Relaxed surfaces of CsMo30P24Sb12 (Pm)

Miller indices refer to the conventional cell with roughly a = 6.5 Å, b = 23.5 Å, c = 9.7 Å, beta = 120.0°. A slab's termination, or an adsorbate's site, needn't be the most stable one. Unless it was free, the lattice is the bulk crystal's, which may come from another functional.

A (010) slab (2 Cs, 60 Mo, 48 P and 24 Sb atoms), relaxed in r2SCAN+rVV10:
134
Lattice="8.5614 0 0 -2.4537 12.7142 0 0 0 39.9371" pbc="T T F"
Cs 8.558 -0.001 8.393
Sb 5.501 6.006 11.548
Sb 2.443 7.062 11.549
Sb 3.663 0.711 11.561
Sb 0.614 1.787 11.602
Sb 6.112 2.833 11.558
Sb 3.058 3.894 11.552
Sb -0.004 4.954 11.551
Sb -0.615 8.114 11.551
Sb 4.887 9.177 11.557
Sb 1.829 10.231 11.555
Sb -1.219 11.285 11.602
Sb 4.255 12.356 11.603
Mo 5.496 1.066 13.644
Mo 2.451 2.127 13.646
Mo 7.944 3.191 13.646
Mo 4.891 4.242 13.643
Mo 1.832 5.301 13.644
Mo -1.227 6.357 13.645
Mo 4.278 7.415 13.643
Mo 1.219 8.471 13.644
Mo 6.722 9.523 13.646
Mo 3.66 10.584 13.646
Mo 0.612 11.651 13.645
Mo 0 0 13.65
P 3.665 0.707 15.188
P 0.61 1.771 15.188
P 6.112 2.829 15.188
P 3.056 3.891 15.188
P -0.001 4.949 15.189
P 5.5 6.005 15.187
P 2.443 7.063 15.187
P -0.614 8.119 15.189
P 4.887 9.178 15.188
P 1.827 10.236 15.189
P -1.229 11.297 15.188
P 4.268 12.36 15.187
Mo 0 0 16.798
Mo 5.502 1.061 16.798
Mo 2.445 2.122 16.799
Mo -0.614 3.182 16.799
Mo 4.89 4.241 16.801
Mo 1.833 5.3 16.801
Mo -1.226 6.357 16.802
Mo 4.277 7.415 16.801
Mo 1.219 8.473 16.801
Mo -1.839 9.532 16.8
Mo 3.663 10.592 16.799
Mo 0.605 11.653 16.798
P 3.668 0.707 18.376
P 0.61 1.766 18.376
P 6.113 2.826 18.378
P 3.055 3.886 18.381
P -0.003 4.945 18.382
P 5.5 6.004 18.383
P 2.442 7.063 18.383
P -0.616 8.122 18.382
P 4.887 9.181 18.379
P 1.828 10.241 18.378
P -1.231 11.301 18.376
P 4.273 12.361 18.375
Mo 0 0 19.966
Mo 5.504 1.06 19.967
Mo 2.445 2.119 19.967
Mo -0.613 3.178 19.969
Mo 4.89 4.238 19.97
Mo 1.832 5.297 19.97
Mo -1.226 6.357 19.971
Mo 4.277 7.417 19.97
Mo 1.218 8.476 19.97
Mo -1.84 9.536 19.969
Mo 3.664 10.595 19.968
Mo 0.605 11.655 19.967
P 3.669 0.706 21.554
P 0.61 1.765 21.555
P 6.114 2.824 21.558
P 3.055 3.884 21.559
P -0.004 4.944 21.561
P 5.499 6.004 21.562
P 2.441 7.064 21.561
P -0.617 8.124 21.561
P 4.886 9.183 21.559
P 1.828 10.243 21.556
P -1.23 11.302 21.555
P 4.273 12.361 21.554
Mo 0 0 23.135
Mo 5.504 1.058 23.136
Mo 2.446 2.116 23.136
Mo -0.613 3.175 23.137
Mo 4.889 4.235 23.138
Mo 1.832 5.296 23.139
Mo -1.227 6.357 23.139
Mo 4.275 7.418 23.139
Mo 1.218 8.479 23.138
Mo -1.841 9.539 23.138
Mo 3.663 10.598 23.136
Mo 0.606 11.657 23.136
P 0.613 1.761 24.748
P 6.114 2.821 24.749
P 3.054 3.879 24.748
P -0.002 4.94 24.75
P 2.438 7.064 24.749
P -0.617 8.128 24.749
P 4.885 9.186 24.749
P 1.829 10.248 24.749
P -1.228 11.307 24.748
P 4.274 12.362 24.75
P 3.67 0.706 24.75
P 5.495 6.003 24.75
Mo 0 0 26.292
Mo 5.505 1.058 26.294
Mo 2.446 2.113 26.293
Mo 7.949 3.166 26.291
Mo 4.886 4.227 26.291
Mo 1.839 5.294 26.292
Mo -1.226 6.357 26.287
Mo 4.269 7.424 26.294
Mo 1.225 8.484 26.291
Mo 6.717 9.548 26.291
Mo 3.665 10.599 26.294
Mo 0.605 11.658 26.293
Sb 0.008 4.928 28.335
Sb 5.482 5.999 28.334
Sb -0.613 8.144 28.335
Sb 3.67 0.705 28.388
Sb 0.611 1.757 28.386
Sb 6.114 2.82 28.38
Sb 3.056 3.874 28.382
Sb 2.437 7.068 28.376
Sb 4.885 9.19 28.379
Sb 1.831 10.251 28.385
Sb -1.231 11.311 28.386
Sb 4.274 12.363 28.389
Cs 7.332 6.356 31.544

A (21-3) slab (4 Cs, 120 Mo, 96 P and 48 Sb atoms), relaxed in r2SCAN+rVV10 with the first 109 atoms held:
268
Lattice="19.4196 0 0 8.0897 23.7232 0 0 0 27.4025" pbc="T T F"
Sb 8.091 14.928 11.657
Sb 14.562 14.925 11.656
Sb 24.279 14.922 11.656
Sb 11.329 14.959 11.652
Sb 17.792 14.956 11.666
Sb 21.047 14.957 11.663
Mo 9.71 23.392 11.724
Mo 12.946 23.392 11.724
Mo 16.183 23.392 11.723
Mo 19.419 23.392 11.724
Mo 22.656 23.392 11.724
Mo 25.893 23.392 11.723
Mo 1.62 2.815 12.098
Mo 4.857 2.814 12.097
Mo 8.093 2.815 12.098
Mo 11.33 2.814 12.098
Mo 14.567 2.814 12.097
Mo 17.803 2.815 12.098
P 8.092 18.536 12.087
P 11.331 18.537 12.085
P 14.565 18.536 12.087
P 17.8 18.535 12.087
P 21.041 18.537 12.086
P 24.275 18.536 12.086
Mo 4.86 5.948 12.467
Mo 8.087 5.95 12.468
Mo 11.33 5.942 12.47
Mo 14.571 5.948 12.469
Mo 17.803 5.948 12.476
Mo 21.037 5.945 12.471
P 8.092 21.704 12.463
P 11.329 21.704 12.463
P 14.565 21.705 12.463
P 17.802 21.704 12.463
P 21.038 21.704 12.463
P 24.275 21.705 12.463
P 3.239 1.136 12.839
P 6.476 1.135 12.838
P 9.712 1.136 12.839
P 12.948 1.136 12.839
P 16.185 1.135 12.838
P 19.422 1.136 12.839
Cs 11.326 11.365 13.118
P 3.241 4.303 13.214
P 6.475 4.305 13.216
P 9.71 4.305 13.217
P 12.951 4.303 13.215
P 16.185 4.304 13.215
P 19.422 4.304 13.216
Sb 3.24 7.884 13.633
Sb 6.472 7.916 13.644
Sb 9.703 7.883 13.647
Sb 12.957 7.882 13.644
Sb 16.189 7.918 13.645
Sb 19.421 7.912 13.645
Mo 8.087 16.781 13.757
Mo 11.33 16.788 13.76
Mo 14.571 16.782 13.758
Mo 17.803 16.781 13.765
Mo 21.037 16.784 13.76
Mo 24.28 16.783 13.756
Mo 8.093 19.915 14.132
Mo 11.33 19.916 14.132
Mo 14.567 19.916 14.132
Mo 17.803 19.915 14.133
Mo 21.04 19.915 14.132
Mo 24.277 19.916 14.132
Sb 6.472 14.594 14.439
Sb 9.703 14.625 14.449
Sb 12.957 14.626 14.446
Sb 16.189 14.591 14.439
Sb 19.421 14.597 14.44
Sb 22.659 14.628 14.435
Mo 8.093 23.061 14.506
Mo 11.33 23.061 14.507
Mo 14.566 23.061 14.507
Mo 17.803 23.061 14.506
Mo 21.04 23.061 14.507
Mo 24.276 23.061 14.506
Mo 3.24 2.483 14.881
Mo 6.478 2.483 14.88
Mo 9.713 2.483 14.881
Mo 12.95 2.484 14.881
Mo 16.187 2.483 14.88
Mo 19.423 2.484 14.881
P 6.475 18.204 14.87
P 9.71 18.204 14.87
P 12.951 18.206 14.869
P 16.185 18.205 14.869
P 19.422 18.205 14.87
P 22.661 18.206 14.868
Mo 16.19 5.616 15.25
P 9.712 21.373 15.246
P 12.948 21.373 15.246
P 16.185 21.374 15.246
P 19.422 21.373 15.246
P 22.659 21.373 15.246
P 25.895 21.374 15.246
Mo 3.24 5.611 15.253
Mo 6.481 5.617 15.252
Mo 9.713 5.616 15.259
Mo 12.948 5.614 15.254
Mo 19.417 5.619 15.251
P 1.622 0.805 15.622
P 4.859 0.805 15.622
P 8.096 0.804 15.621
P 11.332 0.805 15.622
P 14.569 0.805 15.622
P 17.806 0.804 15.621
Sb 19.417 15.515 7.234
Sb 9.713 15.045 8.569
Sb 6.469 15.024 8.669
Sb 12.951 15.03 8.651
Sb 16.325 15.06 8.687
Sb 22.511 15.058 8.679
Mo 14.602 17.217 8.723
Mo 24.234 17.21 8.73
Mo 8.089 17.257 8.7
Mo 11.331 17.264 8.692
Mo 17.932 17.256 8.656
Mo 20.905 17.254 8.656
Mo 8.078 20.494 8.846
Mo 11.34 20.495 8.845
Mo 14.59 20.485 8.838
Mo 17.794 20.536 8.819
Mo 21.044 20.536 8.818
Mo 24.25 20.483 8.84
P 9.709 18.849 9.148
P 6.448 18.826 9.19
P 12.971 18.831 9.178
P 16.237 18.816 9.188
P 22.601 18.817 9.179
Mo 8.081 23.687 9.217
Mo 11.337 23.687 9.217
Mo 14.567 23.703 9.205
Mo 17.791 23.704 9.22
Mo 21.046 23.703 9.221
Mo 24.272 23.702 9.204
Sb 21.041 8.407 9.261
P 19.419 18.925 9.292
Sb 11.328 8.491 9.449
Cs 19.48 12.126 9.424
Mo 3.253 3.148 9.586
Mo 19.408 3.148 9.586
Mo 6.472 3.193 9.618
Mo 9.697 3.153 9.589
Mo 12.96 3.151 9.588
Mo 16.187 3.192 9.618
P 9.708 22.031 9.63
P 12.966 22.029 9.633
P 16.177 22.042 9.648
P 19.419 22.047 9.628
P 22.662 22.041 9.647
P 25.873 22.029 9.633
P 1.62 1.481 9.999
P 4.867 1.485 10.032
P 8.079 1.494 10.031
P 11.328 1.49 10.005
P 14.58 1.493 10.03
P 17.793 1.486 10.03
Mo 3.116 6.367 10.181
Mo 9.817 6.376 10.206
Mo 12.841 6.374 10.205
Mo 19.542 6.361 10.184
P 4.828 4.741 10.314
P 8.117 4.74 10.317
P 14.538 4.735 10.317
P 17.832 4.734 10.327
Mo 6.474 6.431 10.323
Mo 16.182 6.417 10.314
P 1.622 4.605 10.425
P 11.328 4.623 10.404
Sb 17.944 8.493 10.748
Sb 4.702 8.512 10.765
Sb 8.234 8.528 10.777
Sb 14.429 8.52 10.771
Mo 9.707 17.082 10.944
Mo 6.48 17.076 10.978
Mo 12.946 17.078 10.967
Mo 16.148 17.089 10.985
Mo 19.42 17.147 10.96
Mo 22.695 17.09 10.98
Mo 9.71 20.237 11.324
Mo 12.949 20.236 11.325
Mo 16.183 20.24 11.322
Mo 22.657 20.24 11.32
Mo 25.892 20.237 11.327
Mo 19.42 20.25 11.352
Cs 22.838 11.068 15.813
P 1.62 3.964 15.905
P 4.863 3.962 15.908
P 8.093 3.961 15.907
P 11.331 3.962 15.904
P 14.572 3.962 15.908
P 17.801 3.96 15.911
Sb 4.877 7.601 16.541
Sb 8.102 7.646 16.542
Sb 11.327 7.637 16.524
Sb 14.557 7.604 16.525
Sb 17.81 7.609 16.528
Sb 21.04 7.608 16.524
Mo 6.484 16.536 16.495
Mo 9.711 16.538 16.498
Mo 12.939 16.538 16.498
Mo 16.188 16.536 16.493
Mo 19.427 16.535 16.494
Mo 22.657 16.538 16.494
Mo 9.71 19.612 16.854
Mo 12.947 19.61 16.854
Mo 16.186 19.611 16.852
Mo 19.422 19.611 16.85
Mo 22.659 19.611 16.852
Mo 25.897 19.61 16.853
Sb 8.096 14.356 17.137
Sb 11.32 14.364 17.154
Sb 14.55 14.428 17.237
Sb 17.811 14.409 17.197
Sb 21.047 14.389 17.181
Sb 24.294 14.421 17.245
Mo 9.712 22.74 17.228
Mo 12.95 22.739 17.229
Mo 16.183 22.739 17.23
Mo 19.421 22.74 17.228
Mo 22.66 22.739 17.229
Mo 25.893 22.739 17.229
Mo 1.621 2.148 17.571
Mo 4.859 2.147 17.573
Mo 8.096 2.148 17.573
Mo 11.33 2.149 17.571
Mo 14.567 2.146 17.574
Mo 17.806 2.145 17.575
P 8.093 17.887 17.687
P 11.329 17.887 17.69
P 14.566 17.888 17.684
P 17.803 17.891 17.683
P 21.043 17.893 17.685
P 24.279 17.888 17.682
Cs 16.153 10.917 17.77
Mo 4.856 5.193 17.918
Mo 8.097 5.201 17.909
Mo 11.335 5.202 17.907
Mo 14.566 5.197 17.916
Mo 17.806 5.197 17.918
Mo 21.037 5.197 17.914
P 8.094 21.042 18.063
P 11.33 21.04 18.062
P 14.567 21.037 18.06
P 17.804 21.042 18.062
P 21.04 21.043 18.062
P 24.276 21.037 18.06
P 3.241 0.481 18.426
P 6.477 0.485 18.427
P 9.713 0.482 18.428
P 12.949 0.48 18.429
P 16.186 0.484 18.428
P 19.423 0.477 18.427
P 3.237 3.625 18.768
P 6.48 3.628 18.77
P 9.715 3.632 18.764
P 12.95 3.624 18.768
P 16.186 3.622 18.774
P 19.42 3.622 18.77
Sb 3.239 7.084 19.168
Sb 6.48 7.079 19.173
Sb 9.713 7.095 19.155
Sb 12.948 7.098 19.155
Sb 16.184 7.054 19.2
Sb 19.421 7.097 19.159

A (001) slab (2 Cs, 60 Mo, 48 P and 24 Sb atoms), relaxed in r2SCAN+rVV10 with the first 44 atoms held:
134
Lattice="6.4744 0 0 0 23.5571 0 0 0 31.3321" pbc="T T F"
Mo 1.62 0 13.798
Mo 4.857 0 13.799
Mo 1.62 3.168 13.8
Mo 4.857 3.168 13.799
Mo 1.62 6.323 13.803
Mo 4.856 6.323 13.803
Mo 1.62 17.234 13.803
Mo 4.856 17.235 13.803
Mo 1.62 20.389 13.8
Mo 4.857 20.39 13.799
P 0.002 1.588 14.733
P 3.239 1.588 14.733
P 0.002 4.78 14.732
P 3.239 4.779 14.733
Sb 3.24 8.418 14.736
Sb 6.474 8.416 14.73
Sb 3.24 15.139 14.736
Sb 6.474 15.141 14.73
P 0.002 18.777 14.732
P 3.239 18.778 14.733
P 0.002 21.969 14.733
P 3.239 21.969 14.733
Mo 0.002 0 16.601
Mo 3.24 0 16.601
Mo 0.002 3.168 16.6
Mo 3.24 3.168 16.6
Mo 3.244 6.324 16.598
Mo 6.472 6.325 16.596
Mo 3.244 17.234 16.598
Mo 6.472 17.232 16.596
Mo 0.002 20.389 16.6
Mo 3.24 20.389 16.6
P 1.621 1.589 17.535
P 4.859 1.589 17.535
P 1.621 4.78 17.532
P 4.859 4.779 17.534
Sb 1.621 8.383 17.524
Sb 4.858 8.412 17.534
Sb 4.858 15.145 17.534
Sb 1.621 15.174 17.524
P 1.621 18.777 17.532
P 4.859 18.778 17.534
P 1.621 21.968 17.535
P 4.859 21.968 17.535
Sb 0.003 8.502 7.62
Sb 0.003 15.056 7.62
Mo 1.614 0 8.45
Mo 4.864 0 8.45
Mo 1.644 3.244 8.457
Mo 4.834 3.243 8.457
Mo 1.644 20.313 8.457
Mo 4.834 20.314 8.457
Mo 1.487 6.58 8.805
Mo 4.991 6.584 8.808
Mo 1.487 16.977 8.805
Mo 4.991 16.973 8.808
Sb 3.235 8.705 9.018
Sb 3.235 14.852 9.018
P 0.002 1.633 9.056
P 3.239 1.607 9.06
P 0.001 4.79 9.124
P 3.24 4.943 9.053
P 3.24 18.614 9.053
P 0.001 18.767 9.124
P 0.002 21.924 9.056
P 3.239 21.95 9.06
Cs 0.008 11.779 9.958
Mo 3.239 0 10.944
Mo 0.002 0 10.953
Mo 0.002 3.164 11.001
Mo 3.239 3.165 10.957
Mo 0.003 6.251 11.032
Mo 0.003 17.306 11.032
Mo 0.002 20.394 11.001
Mo 3.239 20.392 10.957
Mo 3.239 6.312 11.068
Mo 3.239 17.245 11.068
Sb 1.571 8.412 11.718
Sb 4.909 8.412 11.711
Sb 1.571 15.146 11.718
Sb 4.909 15.145 11.711
P 1.625 1.584 11.92
P 4.853 1.584 11.92
P 1.625 21.973 11.92
P 4.853 21.973 11.92
P 1.642 4.752 11.969
P 4.837 4.752 11.968
P 1.642 18.805 11.969
P 4.837 18.805 11.968
Cs 1.623 11.779 19.247
Mo 1.622 0 19.391
Mo 4.857 0 19.391
Mo 1.62 3.156 19.386
Mo 4.859 3.156 19.387
Mo 1.62 20.401 19.386
Mo 4.859 20.401 19.387
Mo 1.62 6.33 19.49
Mo 4.86 6.334 19.487
Mo 1.62 17.227 19.49
Mo 4.86 17.223 19.487
P 0.003 1.568 20.311
P 3.24 1.569 20.311
P 0.002 4.743 20.268
P 3.24 4.744 20.267
P 0.002 18.814 20.268
P 3.24 18.814 20.267
P 0.003 21.99 20.311
P 3.24 21.989 20.311
Sb 3.248 8.447 20.491
Sb 6.468 8.448 20.494
Sb 3.248 15.11 20.491
Sb 6.468 15.109 20.494
Mo 0.003 0 22.137
Mo 3.239 0 22.137
Mo 0.003 3.125 22.116
Mo 3.24 3.126 22.116
Mo 0.002 6.187 22.139
Mo 3.24 6.187 22.139
Mo 0.002 17.371 22.139
Mo 3.24 17.37 22.139
Mo 0.003 20.432 22.116
Mo 3.24 20.431 22.116
P 1.621 1.588 23.153
P 4.858 1.586 23.152
P 1.621 4.716 23.156
P 4.858 4.714 23.156
Sb 1.621 8.204 23.159
Sb 4.859 8.205 23.163
Sb 1.621 15.353 23.159
Sb 4.859 15.352 23.163
P 1.621 18.841 23.156
P 4.858 18.843 23.156
P 1.621 21.97 23.153
P 4.858 21.971 23.152

A (010) slab (1 Cs, 30 Mo, 24 P and 12 Sb atoms), relaxed in r2SCAN+rVV10 with the first 42 atoms held:
67
Lattice="6.4744 0 0 1.6223 8.4063 0 0 0 36.5768" pbc="T T F"
Mo 0 0 13.441
Mo 3.237 0 13.44
Mo 1.62 2.803 13.441
Mo 4.857 2.803 13.441
Mo 3.24 5.604 13.44
Mo 6.477 5.603 13.44
P 1.619 0.934 15.019
P 4.856 0.934 15.019
P 3.239 3.736 15.02
P 6.476 3.736 15.02
P 1.621 6.538 15.019
P 4.859 6.538 15.02
Mo 0 0 16.608
Mo 3.237 0 16.608
Mo 1.62 2.802 16.608
Mo 4.857 2.802 16.608
Mo 3.24 5.604 16.608
Mo 6.477 5.604 16.608
P 1.619 0.934 18.197
P 4.856 0.934 18.197
P 3.239 3.736 18.196
P 6.476 3.736 18.196
P 1.621 6.538 18.197
P 4.859 6.538 18.197
Mo 0 0 19.776
Mo 3.237 0 19.776
Mo 1.62 2.803 19.776
Mo 4.857 2.803 19.776
Mo 3.24 5.604 19.776
Mo 6.477 5.603 19.776
P 1.619 0.937 21.386
P 4.856 0.937 21.386
P 3.239 3.736 21.387
P 6.476 3.735 21.388
P 1.621 6.536 21.388
P 4.859 6.538 21.387
Mo 0 0 22.926
Mo 1.62 2.806 22.931
Mo 4.856 2.807 22.931
Mo 3.244 5.602 22.932
Mo 6.472 5.6 22.933
Mo 4.859 8.404 22.929
Sb 1.618 0.934 8.182
Sb 4.855 0.933 8.182
Sb 3.238 3.736 8.182
Sb 6.475 3.736 8.182
Sb 1.621 6.538 8.182
Sb 4.858 6.538 8.182
Mo 0 0 10.286
Mo 3.237 0 10.286
Mo 1.62 2.802 10.286
Mo 4.857 2.802 10.286
Mo 3.239 5.605 10.286
Mo 6.477 5.605 10.286
P 1.619 0.934 11.826
P 4.856 0.934 11.826
P 3.239 3.735 11.825
P 6.476 3.735 11.825
P 1.621 6.537 11.825
P 4.858 6.537 11.825
Sb 1.632 0.944 24.964
Sb 4.841 0.943 24.965
Sb 3.241 3.74 25.014
Sb 6.472 3.73 25.012
Sb 1.621 6.516 24.965
Sb 4.858 6.538 25.008
Cs 1.623 8.399 28.071

A (001) slab (2 Cs, 60 Mo, 48 P and 24 Sb atoms), relaxed in r2SCAN+rVV10 with the first 45 atoms held:
134
Lattice="6.4744 0 0 0 23.5571 0 0 0 31.3307" pbc="T T F"
Mo 0 0 13.794
Mo 3.237 0 13.794
Mo 0 3.168 13.794
Mo 3.237 3.168 13.795
Mo 0 6.318 13.795
Mo 3.237 6.321 13.792
Cs 0.001 11.779 13.79
Mo 0 17.239 13.795
Mo 3.237 17.236 13.792
Mo 0 20.389 13.794
Mo 3.237 20.389 13.795
P 1.619 1.589 14.728
P 4.856 1.589 14.728
P 1.619 4.778 14.731
P 4.856 4.778 14.731
Sb 1.625 8.383 14.734
Sb 4.849 8.383 14.733
Sb 1.625 15.174 14.734
Sb 4.849 15.174 14.733
P 1.619 18.779 14.731
P 4.856 18.779 14.731
P 1.619 21.968 14.728
P 4.856 21.968 14.728
Mo 1.62 0 16.596
Mo 4.857 0 16.597
Mo 1.62 3.168 16.597
Mo 4.857 3.168 16.597
Mo 1.62 6.323 16.601
Mo 4.856 6.323 16.601
Mo 1.62 17.234 16.601
Mo 4.856 17.235 16.601
Mo 1.62 20.389 16.597
Mo 4.857 20.39 16.597
P 0.002 1.588 17.531
P 3.239 1.588 17.531
P 0.002 4.78 17.53
P 3.239 4.779 17.531
Sb 3.24 8.418 17.534
Sb 6.474 8.416 17.528
Sb 3.24 15.139 17.534
Sb 6.474 15.141 17.528
P 0.002 18.777 17.53
P 3.239 18.778 17.531
P 0.002 21.969 17.531
P 3.239 21.969 17.531
Mo 0.001 0 8.439
Mo 3.238 0 8.439
Mo 0 3.204 8.455
Mo 3.238 3.205 8.455
Mo 0 20.353 8.455
Mo 3.238 20.353 8.455
Mo 0.003 6.445 8.712
Mo 3.238 6.445 8.714
Mo 0.003 17.112 8.712
Mo 3.238 17.112 8.714
Sb 1.62 8.661 8.845
Sb 1.62 14.896 8.845
Sb 4.857 8.66 8.854
Sb 4.857 14.897 8.854
P 1.619 4.805 8.994
P 4.857 4.806 8.998
P 1.619 18.752 8.994
P 4.857 18.751 8.998
P 1.619 1.594 9.067
P 4.856 1.593 9.067
P 1.619 21.964 9.067
P 4.856 21.964 9.067
Mo 1.619 0 10.963
Mo 4.856 0 10.963
Mo 1.618 3.177 10.965
Mo 4.856 3.177 10.965
Mo 1.619 6.355 10.966
Mo 4.851 6.355 10.969
Mo 1.619 17.202 10.966
Mo 4.851 17.202 10.969
Mo 1.618 20.38 10.965
Mo 4.856 20.38 10.965
Sb 6.473 8.409 11.846
Sb 6.473 15.148 11.846
P 0 1.588 11.919
P 3.237 1.588 11.919
P -0.001 4.779 11.925
P 3.236 4.78 11.925
Sb 3.235 8.434 11.851
Sb 3.235 15.123 11.851
P -0.001 18.778 11.925
P 3.236 18.777 11.925
P 0 21.969 11.919
P 3.237 21.969 11.919
Mo 0.001 0 19.388
Mo 3.239 0 19.388
Mo 0.002 3.157 19.382
Mo 3.239 3.157 19.383
Mo 0.002 20.4 19.382
Mo 3.239 20.4 19.383
Mo 3.246 6.337 19.481
Mo 6.47 6.338 19.48
Mo 3.246 17.221 19.481
Mo 6.47 17.219 19.48
P 1.62 1.57 20.305
P 4.858 1.57 20.306
P 4.858 4.747 20.264
P 1.621 4.751 20.259
P 1.621 18.806 20.259
P 4.858 18.81 20.264
P 1.62 21.987 20.305
P 4.858 21.987 20.306
Sb 1.622 8.441 20.455
Sb 4.86 8.481 20.494
Sb 1.622 15.116 20.455
Sb 4.86 15.076 20.494
Mo 1.62 0 22.13
Mo 4.858 0 22.13
Mo 1.62 3.129 22.108
Mo 4.857 3.129 22.109
Mo 1.619 6.191 22.134
Mo 4.857 6.194 22.135
Mo 1.619 17.366 22.134
Mo 4.857 17.363 22.135
Mo 1.62 20.428 22.108
Mo 4.857 20.428 22.109
Cs 1.617 11.779 22.362
P 0.002 1.588 23.147
P 3.238 1.588 23.146
P 0.002 4.713 23.15
P 0.002 18.845 23.15
P 0.002 21.97 23.147
P 3.238 21.969 23.146
P 3.238 4.712 23.15
Sb 3.239 8.192 23.165
Sb 6.471 8.191 23.166
Sb 3.239 15.365 23.165
Sb 6.471 15.366 23.166
P 3.238 18.845 23.15

A (100) slab (2 Cs, 60 Mo, 48 P and 24 Sb atoms), relaxed in r2SCAN+rVV10 with the first 67 atoms held:
134
Lattice="9.7061 0 0 0 23.5571 0 0 0 25.7339" pbc="T T F"
P -0.001 1.589 10.999
P 3.235 1.588 10.999
P 6.47 1.589 10.999
P 0.002 4.778 11.001
P 3.234 4.78 10.999
P 6.47 4.779 10.999
Sb 0.001 8.383 11.008
Sb 3.234 8.416 10.996
Sb 6.47 8.412 10.998
Sb 3.234 15.141 10.996
Sb 6.47 15.145 10.998
Sb 0.001 15.174 11.008
P 0.002 18.779 11.001
P 3.234 18.777 10.999
P 6.47 18.778 10.999
P -0.001 21.968 10.999
P 3.235 21.969 10.999
P 6.47 21.968 10.999
Mo 1.617 0 11.934
Mo 4.853 0 11.934
Mo 8.088 0 11.934
Mo 1.618 3.168 11.934
Mo 4.852 3.168 11.933
Mo 8.088 3.168 11.934
Mo 1.621 6.323 11.937
Mo 4.851 6.325 11.927
Mo 8.086 6.321 11.932
Mo 1.621 17.234 11.937
Mo 4.851 17.232 11.927
Mo 8.086 17.236 11.932
Mo 1.618 20.389 11.934
Mo 4.852 20.389 11.933
Mo 8.088 20.389 11.934
P 1.617 1.588 13.803
P 4.852 1.589 13.803
P 8.087 1.589 13.803
P 1.617 4.779 13.803
P 4.85 4.78 13.801
P 8.09 4.778 13.804
Sb 1.619 8.418 13.806
Sb 4.843 8.383 13.797
Sb 8.095 8.383 13.799
Sb 1.619 15.139 13.806
Sb 4.843 15.174 13.797
Sb 8.095 15.174 13.799
P 1.617 18.778 13.803
P 4.85 18.777 13.801
P 8.09 18.779 13.804
P 1.617 21.969 13.803
P 4.852 21.968 13.803
P 8.087 21.968 13.803
Mo 3.234 0 14.738
Mo 6.469 0 14.737
Mo 9.705 0 14.738
Mo -0.001 3.168 14.738
Mo 3.234 3.168 14.737
Mo 6.469 3.168 14.737
Mo 0.004 6.323 14.739
Mo 3.23 6.324 14.74
Mo 6.47 6.318 14.738
Cs 6.465 11.779 14.736
Mo 0.004 17.235 14.739
Mo 3.23 17.234 14.74
Mo 6.47 17.239 14.738
Mo -0.001 20.39 14.738
Mo 3.234 20.389 14.737
Mo 6.469 20.389 14.737
P 1.618 1.591 8.164
P 4.853 1.583 8.162
P 8.089 1.585 8.163
P 1.619 4.761 8.168
P 4.853 4.762 8.168
P 8.089 4.759 8.169
Sb 1.628 8.256 8.195
Sb 8.082 8.282 8.232
Sb 1.628 15.301 8.195
Sb 8.082 15.275 8.232
P 1.619 18.796 8.168
P 4.853 18.795 8.168
P 8.089 18.798 8.169
P 1.618 21.966 8.164
P 4.853 21.974 8.162
P 8.089 21.972 8.163
Sb 4.853 8.336 8.299
Sb 4.853 15.221 8.299
Cs 0.116 11.779 9.089
Mo 0.002 0 9.19
Mo 3.232 0 9.19
Mo 6.471 0 9.192
Mo 0 3.15 9.195
Mo 3.238 3.149 9.196
Mo 6.469 3.149 9.196
Mo 3.243 6.247 9.19
Mo 6.467 6.247 9.19
Mo 9.705 6.244 9.189
Mo 3.243 17.31 9.19
Mo 6.467 17.311 9.19
Mo 9.705 17.313 9.189
Mo 0 20.407 9.195
Mo 3.238 20.408 9.196
Mo 6.469 20.408 9.196
P 0.014 1.604 16.633
P 3.219 1.604 16.633
P 6.47 4.755 16.63
P 6.47 18.802 16.63
P 0.014 21.953 16.633
P 3.219 21.953 16.633
P 6.47 1.597 16.661
P 3.258 4.865 16.732
P 9.681 4.866 16.732
Sb 3.382 8.677 16.736
Sb 9.559 8.676 16.733
Sb 3.382 14.881 16.736
Sb 9.559 14.881 16.733
P 3.258 18.692 16.732
P 9.681 18.691 16.732
P 6.47 21.96 16.661
Mo 1.617 6.547 16.931
Mo 1.617 17.01 16.931
Mo 4.961 6.472 17.042
Mo 7.977 6.473 17.041
Mo 4.961 17.086 17.042
Mo 7.977 17.084 17.041
Mo 1.616 3.244 17.249
Mo 1.616 20.313 17.249
Mo 1.617 0 17.27
Mo 4.839 0 17.255
Mo 8.1 0 17.256
Mo 4.838 3.2 17.269
Mo 8.102 3.2 17.269
Mo 4.838 20.357 17.269
Mo 8.102 20.357 17.269
Sb 6.469 8.479 18.057
Sb 6.469 15.078 18.057
